Relaxed surfaces of Co3Sn2 (R-3m)

Miller indices refer to the conventional cell with roughly a = 5.3 Å, c = 19.3 Å. A slab's termination, or an adsorbate's site, needn't be the most stable one. Unless it was free, the lattice is the bulk crystal's, which may come from another functional.

A (0001) slab (12 Co and 8 Sn atoms, net moment 19.1 μB), relaxed in r2SCAN with the first 6 atoms held:
20
Lattice="5.3036 0 0 -2.6518 4.5931 0 0 0 25.1721" pbc="T T F"
Co 0 1.495 11.422
Co -1.358 3.846 11.422
Co 1.358 3.846 11.422
Sn 2.652 1.531 11.564
Sn 0 0 13.616
Sn 0 3.062 13.608
Sn 0 0 7.083
Sn 2.652 1.531 7.092
Sn 0 3.062 9.164
Co 1.292 0.746 9.354
Co 4.012 0.746 9.354
Co 2.652 3.102 9.354
Sn 2.652 1.531 15.592
Co 0 1.516 15.78
Co -1.339 3.835 15.78
Co 1.339 3.835 15.78
Co -1.228 2.353 17.758
Co 1.228 2.353 17.758
Co 0 4.48 17.758
Sn 0 0 18.242

A (0001) slab (24 Co and 16 Sn atoms, net moment 38 μB), relaxed in r2SCAN with the first 20 atoms held:
40
Lattice="5.3036 0 0 0 9.1862 0 0 0 27.216" pbc="T T F"
Co 0 1.495 11.422
Co 1.358 3.846 11.422
Co 3.946 3.846 11.422
Co 2.652 6.088 11.422
Co 1.294 8.439 11.422
Co 4.009 8.439 11.422
Sn 2.652 1.531 11.564
Sn 0 6.124 11.564
Sn 0 0 13.616
Sn 0 3.062 13.608
Sn 2.652 4.593 13.616
Sn 2.652 7.655 13.608
Sn 2.652 1.531 15.659
Sn 0 6.124 15.659
Co 0 1.568 15.802
Co 1.294 3.809 15.802
Co 4.009 3.809 15.802
Co 2.652 6.161 15.802
Co 1.358 8.402 15.802
Co 3.946 8.402 15.802
Sn 0 9.183 7.137
Sn 2.652 1.675 7.164
Sn 0 6.047 7.203
Sn 0 3.085 9.09
Sn 2.652 7.621 9.066
Co 1.293 0.728 9.376
Co 4.011 0.728 9.376
Co 2.652 3.097 9.387
Co 1.356 5.351 9.385
Co 3.948 5.351 9.385
Co 0 7.717 9.391
Co 1.286 2.298 17.828
Co 4.017 2.298 17.828
Co 0 4.458 17.784
Co 1.376 6.929 17.768
Co 3.928 6.929 17.768
Co 2.652 9.148 17.815
Sn 0 0.015 18.242
Sn 2.652 4.58 18.227
Sn 2.652 1.572 19.973

A (10-11) slab (18 Co and 12 Sn atoms, net moment 28.7 μB), relaxed in r2SCAN:
30
Lattice="5.3036 0 0 -2.6518 6.6468 0 0 0 26.7454" pbc="T T F"
Sn 0 3.332 7.045
Co 2.652 3.308 7.519
Sn 2.652 5.952 7.936
Co 1.333 1.581 8.508
Co 3.971 1.581 8.508
Co -1.34 3.959 9.463
Co 1.34 3.959 9.463
Sn 0 6.232 9.508
Co 2.652 2.108 10.624
Sn 0 1.945 10.721
Sn 2.652 4.693 11.603
Co 0 4.519 11.692
Sn 2.652 0.336 12.592
Co 1.302 2.665 12.886
Co 4.002 2.665 12.886
Co -1.302 5.04 13.859
Co 1.302 5.04 13.859
Sn 0 0.722 14.153
Sn 2.652 3.011 15.142
Co 0 3.186 15.053
Sn 0 5.76 16.025
Co 2.652 5.597 16.122
Sn 0 1.473 17.237
Co -1.34 3.745 17.282
Co 1.34 3.745 17.282
Co -1.333 6.124 18.237
Co 1.333 6.124 18.237
Sn 2.652 1.753 18.809
Co 2.652 4.397 19.227
Sn 0 4.373 19.7

A (01-12) slab (18 Co and 12 Sn atoms, net moment 28.4 μB), relaxed in r2SCAN:
30
Lattice="5.3036 0 0 0 7.1562 0 0 0 24.9818" pbc="T T F"
Sn 0 1.936 6.994
Sn 2.652 6.466 7.359
Co 2.652 1.881 7.469
Co 1.371 4.114 7.665
Co 3.932 4.114 7.665
Sn 0 5.937 8.905
Co 1.27 1.042 9.286
Co 4.034 1.042 9.286
Co 0 3.199 9.555
Sn 2.652 3.349 9.745
Sn 2.652 7.072 11.212
Co 0 0.038 11.291
Co 1.255 2.201 11.623
Co 4.049 2.201 11.623
Sn 0 4.578 11.763
Sn 2.652 3.838 13.219
Co 1.397 6.215 13.359
Co 3.907 6.215 13.359
Co 2.652 1.222 13.691
Sn 0 1.344 13.77
Sn 0 5.067 15.237
Co 2.652 5.217 15.427
Co 1.382 0.219 15.696
Co 3.921 0.219 15.696
Sn 2.652 2.48 16.077
Co 1.28 4.303 17.317
Co 4.023 4.303 17.317
Co 0 6.536 17.513
Sn 0 1.95 17.622
Sn 2.652 6.48 17.988

A (02-21) slab (30 Co and 20 Sn atoms, net moment 48.6 μB), relaxed in r2SCAN:
50
Lattice="5.3036 0 0 -2.6518 13.0263 0 0 0 24.9221" pbc="T T F"
Sn 0 12.865 7.094
Sn 2.65 4.033 7.49
Co -0.002 3.734 7.927
Sn 2.651 8.298 7.94
Co -1.256 10.57 7.885
Co 1.255 10.57 7.885
Co 1.332 1.862 8.243
Co 3.968 1.863 8.242
Co -0.001 8.496 8.418
Sn 2.651 12.688 8.497
Sn -0.001 6.058 9.157
Co 2.652 10.341 9.949
Co 1.312 3.81 9.98
Co 3.989 3.81 9.98
Sn 0 10.534 10.121
Sn 2.651 1.495 10.431
Co -0.001 1.683 10.417
Co -1.394 8.173 10.419
Co 1.394 8.173 10.419
Sn 2.651 5.89 10.866
Sn 2.651 12.326 11.646
Co -1.381 10.016 12.243
Co 1.381 10.016 12.243
Co 2.652 3.54 12.28
Sn 0 3.746 12.29
Sn 0 7.661 12.632
Co 2.652 7.866 12.642
Co 1.381 1.391 12.68
Co 3.923 1.391 12.679
Sn 0.001 12.107 13.276
Sn 2.652 5.517 14.056
Co 1.394 3.234 14.503
Co 3.91 3.234 14.503
Co 0.001 9.724 14.505
Sn 2.653 9.912 14.491
Sn 0 0.873 14.801
Co -1.312 7.597 14.942
Co 1.314 7.597 14.942
Co 2.652 1.066 14.973
Sn 0.001 5.349 15.765
Sn 0.001 11.746 16.425
Co 0.001 2.911 16.504
Co -1.332 9.545 16.679
Co 1.336 9.544 16.68
Co 1.256 0.837 17.037
Co 4.049 0.837 17.037
Sn 2.653 3.109 16.982
Co 0.002 7.673 16.995
Sn 2.654 7.374 17.432
Sn 2.652 11.568 17.828

A (0001) slab (24 Co and 16 Sn atoms, net moment 38.8 μB), relaxed in r2SCAN:
40
Lattice="5.3036 0 0 0 9.1862 0 0 0 27.2236" pbc="T T F"
Sn 2.652 1.571 7.204
Sn 0 8.983 7.16
Sn 0 3.025 9.015
Sn 2.652 7.624 9.035
Co 1.272 0.694 9.385
Co 4.032 0.694 9.385
Co 2.652 3.089 9.386
Co 0 7.607 9.407
Co 1.356 5.294 9.489
Co 3.947 5.294 9.489
Co 0 1.531 11.411
Co 1.333 3.822 11.411
Co 3.971 3.822 11.411
Co 2.652 6.114 11.412
Co 1.31 8.417 11.413
Co 3.993 8.417 11.413
Sn 2.652 1.511 11.546
Sn 0 6.129 11.732
Sn 0 0.014 13.586
Sn 0 3.048 13.637
Sn 2.652 4.578 13.595
Sn 2.652 7.67 13.629
Sn 0 6.12 15.491
Sn 2.652 1.551 15.678
Co 0 1.531 15.813
Co 1.31 3.832 15.811
Co 3.993 3.832 15.811
Co 2.652 6.134 15.812
Co 1.333 8.426 15.812
Co 3.971 8.426 15.812
Co 1.356 6.954 17.734
Co 3.947 6.954 17.734
Co 1.272 2.368 17.838
Co 4.032 2.368 17.838
Co 0 4.641 17.816
Co 2.652 9.159 17.837
Sn 0 0.037 18.208
Sn 2.652 4.624 18.188
Sn 2.652 1.491 20.02
Sn 0 3.265 20.064
